Relaxed structures: I4/mmm TaNi2(110) on Fm-3m Au(111)

4 cells of TaNi2(110) on 9 of Au(111), with [1-11] along [10-1]; the film is strained by −1.6% and −3.2% in the plane and +1.8% along its normal. The learned potential PET-MAD placed the film on the substrate, for up to three pairs of terminations. DFT then relaxed up to 6 Å on each side of the interface, with the rest of the substrate held and the rest of the film rigid, and the same atoms of each slab alone.

The interface (45 Au, 48 Ni and 24 Ta atoms), relaxed in r2SCAN+rVV10:
117
Lattice="8.722 0 0 -4.361 7.5535 0 0 0 38.4" pbc="T T F"
Au 0.001 1.676 7.596
Au 2.909 1.676 7.596
Au 5.816 1.676 7.596
Au -1.452 4.194 7.596
Au 1.455 4.194 7.596
Au 4.362 4.194 7.596
Au -2.906 6.712 7.596
Au 0.001 6.712 7.596
Au 2.909 6.712 7.596
Au 1.454 2.514 10.024
Au 4.361 2.514 10.024
Au 7.269 2.514 10.024
Au 0 5.032 10.024
Au 2.907 5.032 10.024
Au 5.815 5.032 10.024
Au -1.454 7.55 10.024
Au 1.454 7.55 10.024
Au 4.361 7.55 10.024
Au 1.454 0.839 12.395
Au 4.361 0.839 12.395
Au 7.268 0.839 12.395
Au 0 3.357 12.395
Au 2.907 3.357 12.395
Au 5.815 3.357 12.395
Au -1.454 5.875 12.395
Au 1.454 5.875 12.395
Au 4.361 5.875 12.395
Au 5.816 1.678 14.648
Au 0.04 1.683 14.697
Au 2.923 6.679 14.701
Au 2.899 1.661 14.771
Au -1.417 4.192 14.775
Au 1.486 4.18 14.842
Au 4.374 4.216 14.77
Au -2.842 6.678 14.757
Au 0.025 6.688 14.78
Au 5.909 0.032 17.011
Au 7.291 2.426 17
Au 4.389 2.505 17.028
Au -4.273 7.507 16.985
Au 1.452 2.489 17.285
Au -2.827 4.969 17.286
Au 0.049 5.012 17.256
Au 2.937 5.053 17.288
Au -1.358 7.523 17.289
Ni 7.608 0.628 19.317
Ni 5.462 1.866 19.395
Ta 3.259 3.139 19.436
Ta -3.269 6.907 19.42
Ta -1.077 3.175 19.52
Ni -1.114 5.664 19.534
Ta 1.06 6.876 19.521
Ni 1.104 4.382 19.56
Ni 3.302 0.633 19.808
Ni 1.039 1.858 19.8
Ni 5.448 4.355 19.802
Ni 3.256 5.702 19.806
Ni 8.7 -0.001 21.561
Ni 4.36 2.505 21.59
Ta 6.534 1.249 21.678
Ni 2.187 3.761 21.681
Ni -2.204 6.296 21.668
Ta -0.011 5.029 21.78
Ta 2.168 1.251 21.882
Ni -0.022 2.512 21.914
Ni 6.538 3.76 21.917
Ta 4.351 5.029 21.882
Ni 2.164 6.297 21.918
Ni 0.001 7.546 21.922
Ni 7.631 0.613 23.936
Ni 5.43 1.885 23.936
Ta 3.267 3.134 24.024
Ni 1.091 4.389 24
Ni -1.117 5.665 23.997
Ta -3.291 6.921 24.02
Ni 3.26 0.615 24.14
Ni 1.075 1.884 24.138
Ta -1.107 3.131 24.088
Ni 5.444 4.398 24.139
Ni 3.254 5.656 24.139
Ta 1.083 6.923 24.09
Ta 2.17 1.253 26.317
Ta 6.531 1.253 26.317
Ni -0.011 2.518 26.317
Ni 4.35 2.518 26.317
Ni 2.171 3.765 26.318
Ni 6.532 3.765 26.318
Ta -0.011 5.029 26.317
Ta 4.35 5.029 26.317
Ni -2.191 6.295 26.317
Ni 2.17 6.295 26.317
Ni -0.01 7.542 26.318
Ni 4.351 7.542 26.318
Ta -1.102 3.138 28.546
Ta 3.259 3.138 28.546
Ta -3.283 6.915 28.546
Ta 1.078 6.915 28.546
Ni 3.244 0.626 28.583
Ni 7.605 0.626 28.583
Ni 1.091 1.871 28.584
Ni 5.452 1.871 28.584
Ni 1.064 4.403 28.583
Ni 5.425 4.403 28.583
Ni -1.09 5.648 28.584
Ni 3.271 5.648 28.584
Ni -0.024 2.522 30.715
Ni 4.337 2.522 30.715
Ni 2.183 3.766 30.712
Ni 6.544 3.766 30.712
Ni -2.205 6.299 30.715
Ni 2.156 6.299 30.715
Ni 0.002 7.542 30.712
Ni 4.364 7.542 30.712
Ta 2.169 1.255 30.796
Ta 6.53 1.255 30.796
Ta -0.011 5.032 30.796
Ta 4.35 5.032 30.796

The strained slab of I4/mmm TaNi2(110) alone (48 Ni and 24 Ta atoms), relaxed in r2SCAN+rVV10:
72
Lattice="8.722 0 0 -4.361 7.5535 0 0 0 25.6" pbc="T T F"
Ta -1.113 3.143 7.145
Ta 3.248 3.143 7.145
Ta -3.294 6.92 7.145
Ta 1.067 6.92 7.144
Ni 3.24 0.628 7.281
Ni 7.601 0.629 7.282
Ni 1.074 1.879 7.28
Ni 5.435 1.879 7.281
Ni 1.059 4.405 7.281
Ni 5.42 4.405 7.281
Ni -1.106 5.655 7.28
Ni 3.255 5.655 7.28
Ta 2.161 1.26 9.429
Ta 6.522 1.26 9.429
Ni -0.035 2.531 9.391
Ni 4.326 2.53 9.392
Ni 2.178 3.771 9.394
Ni 6.539 3.771 9.394
Ta -0.02 5.037 9.429
Ta 4.341 5.037 9.429
Ni -2.216 6.307 9.391
Ni 2.145 6.307 9.391
Ni -0.003 7.547 9.394
Ni 4.358 7.548 9.395
Ni 3.255 0.621 11.674
Ni 7.616 0.621 11.676
Ni 1.06 1.889 11.672
Ni 5.421 1.889 11.673
Ta -1.112 3.145 11.668
Ta 3.249 3.145 11.669
Ni 1.075 4.398 11.675
Ni 5.436 4.398 11.675
Ni -1.121 5.666 11.673
Ni 3.24 5.666 11.672
Ta -3.292 6.922 11.669
Ta 1.069 6.922 11.668
Ta 2.161 1.262 13.921
Ta 6.523 1.262 13.921
Ni -0.019 2.527 13.921
Ni 4.342 2.527 13.921
Ni 2.162 3.774 13.922
Ni 6.523 3.774 13.922
Ta -0.019 5.038 13.921
Ta 4.342 5.038 13.921
Ni -2.2 6.304 13.921
Ni 2.161 6.304 13.921
Ni -0.018 7.55 13.922
Ni 4.343 7.55 13.922
Ni 3.236 0.635 16.188
Ni 7.597 0.635 16.188
Ni 1.082 1.88 16.189
Ni 5.443 1.88 16.189
Ta -1.111 3.147 16.151
Ta 3.25 3.147 16.151
Ni 1.055 4.412 16.188
Ni 5.416 4.412 16.188
Ni -1.098 5.657 16.189
Ni 3.263 5.657 16.189
Ta -3.291 6.924 16.151
Ta 1.07 6.924 16.151
Ni -0.033 2.531 18.319
Ni 4.328 2.531 18.319
Ni 2.175 3.775 18.317
Ni 6.536 3.775 18.317
Ni -2.213 6.308 18.319
Ni 2.148 6.308 18.319
Ni -0.006 7.551 18.317
Ni 4.355 7.551 18.317
Ta 2.161 1.264 18.4
Ta 6.522 1.264 18.4
Ta -0.02 5.041 18.4
Ta 4.341 5.041 18.4
